Relaxed structures: Fm-3m CaSe(100) on R-3m CuCrO2(1-102)

2 cells of CaSe(100) on 2 of CuCrO2(1-102), with [010] along [11-20]; the film is strained by +0.7% and +0.3% in the plane and +0.1% along its normal. The learned potential PET-MAD placed the film on the substrate, for up to three pairs of terminations. DFT then relaxed up to 6 Å on each side of the interface, with the rest of the substrate held and the rest of the film rigid, and the same atoms of each slab alone.

The interface (14 Ca, 16 Cr, 16 Cu, 32 O and 14 Se atoms), relaxed in r2SCAN+rVV10:
92
Lattice="5.9385 0 0 0 5.962 0 0 0 51.84" pbc="T T F"
O 0.002 3.904 6.816
O 2.971 3.904 6.816
Cr 1.486 2.896 7.405
Cr 4.455 2.896 7.405
Cu 0.001 5.671 7.386
Cu 2.971 5.671 7.386
O 2.968 1.534 7.78
O 5.937 1.534 7.78
O 1.485 3.154 9.322
O 4.454 3.154 9.322
Cr 2.968 1.928 9.763
Cr 5.938 1.928 9.763
Cu 1.486 4.929 9.815
Cu 4.455 4.929 9.815
O 1.484 0.74 10.296
O 4.453 0.74 10.296
O 0 2.414 11.707
O 2.969 2.414 11.707
Cr 1.485 1.199 12.222
Cr 4.454 1.199 12.222
Cu 0 4.18 12.222
Cu 2.969 4.18 12.222
O 0 5.946 12.736
O 2.969 5.946 12.736
O 1.485 1.718 14.139
O 4.454 1.718 14.139
Cr 0 0.502 14.654
Cr 2.969 0.502 14.654
Cu 1.485 3.484 14.654
Cu 4.454 3.484 14.654
O 1.485 5.25 15.168
O 4.454 5.25 15.168
O 0 1.021 16.571
O 2.969 1.021 16.571
Cu 0 2.787 17.085
Cu 2.969 2.787 17.085
Cr 1.485 5.768 17.085
Cr 4.454 5.768 17.085
O 0 4.553 17.6
O 2.969 4.553 17.6
O 1.485 0.324 19.002
O 4.454 0.324 19.002
Cu 1.485 2.09 19.517
Cu 4.454 2.09 19.517
Cr 0 5.071 19.517
Cr 2.969 5.071 19.517
O 1.48 3.859 20.044
O 4.461 3.855 20.017
O 2.98 5.543 21.439
O 0 5.565 21.446
Cu 2.957 1.339 21.931
Cr 4.473 4.33 21.94
Cu 0.026 1.364 21.985
Cr 1.476 4.364 21.981
O 2.956 3.117 22.378
O 0.032 3.134 22.506
O 1.495 4.827 23.936
O 4.448 4.758 23.854
Cu 4.418 0.598 24.113
Cr 2.976 3.478 24.238
Cu 1.567 0.661 24.496
Cr 5.913 3.541 24.46
O 4.431 2.287 24.73
O 1.526 2.49 24.985
Ca 5.099 0.877 27.095
Se 5.155 3.882 27.124
Se 2.175 0.502 27.289
Ca 2.086 3.484 27.319
Se 5.155 0.736 30.131
Ca 2.188 0.642 30.173
Se 2.194 3.621 30.194
Ca 5.163 3.714 30.16
Se 2.19 0.688 33.114
Ca 5.159 0.688 33.114
Ca 2.19 3.669 33.114
Se 5.159 3.669 33.114
Ca 2.19 0.688 36.075
Se 5.159 0.688 36.075
Se 2.19 3.669 36.075
Ca 5.159 3.669 36.075
Se 2.19 0.688 39.037
Ca 5.159 0.688 39.037
Ca 2.19 3.669 39.037
Se 5.159 3.669 39.037
Ca 2.193 0.69 42.011
Se 5.16 0.689 41.97
Se 2.191 3.67 41.97
Ca 5.162 3.671 42.011
Ca 5.162 0.69 44.859
Ca 2.193 3.671 44.859
Se 2.192 0.691 44.971
Se 5.162 3.672 44.971

The strained slab of Fm-3m CaSe(100) alone (14 Ca and 14 Se atoms), relaxed in r2SCAN+rVV10:
28
Lattice="5.9385 0 0 0 5.962 0 0 0 32" pbc="T T F"
Se 2.202 0.69 7.102
Se 5.17 3.673 7.104
Ca 5.171 0.69 7.216
Ca 2.202 3.67 7.216
Ca 2.202 0.69 10.062
Se 5.168 0.69 10.104
Se 2.198 3.672 10.104
Ca 5.169 3.67 10.064
Se 2.198 0.689 13.04
Ca 5.167 0.689 13.04
Ca 2.198 3.67 13.04
Se 5.167 3.67 13.04
Ca 2.198 0.689 16.002
Se 5.167 0.689 16.002
Se 2.198 3.67 16.002
Ca 5.167 3.67 16.002
Se 2.198 0.689 18.963
Ca 5.167 0.689 18.963
Ca 2.198 3.67 18.963
Se 5.167 3.67 18.963
Ca 2.201 0.691 21.938
Se 5.168 0.69 21.896
Se 2.199 3.671 21.896
Ca 5.17 3.672 21.938
Ca 5.17 0.691 24.785
Ca 2.201 3.672 24.785
Se 2.201 0.692 24.898
Se 5.17 3.673 24.898
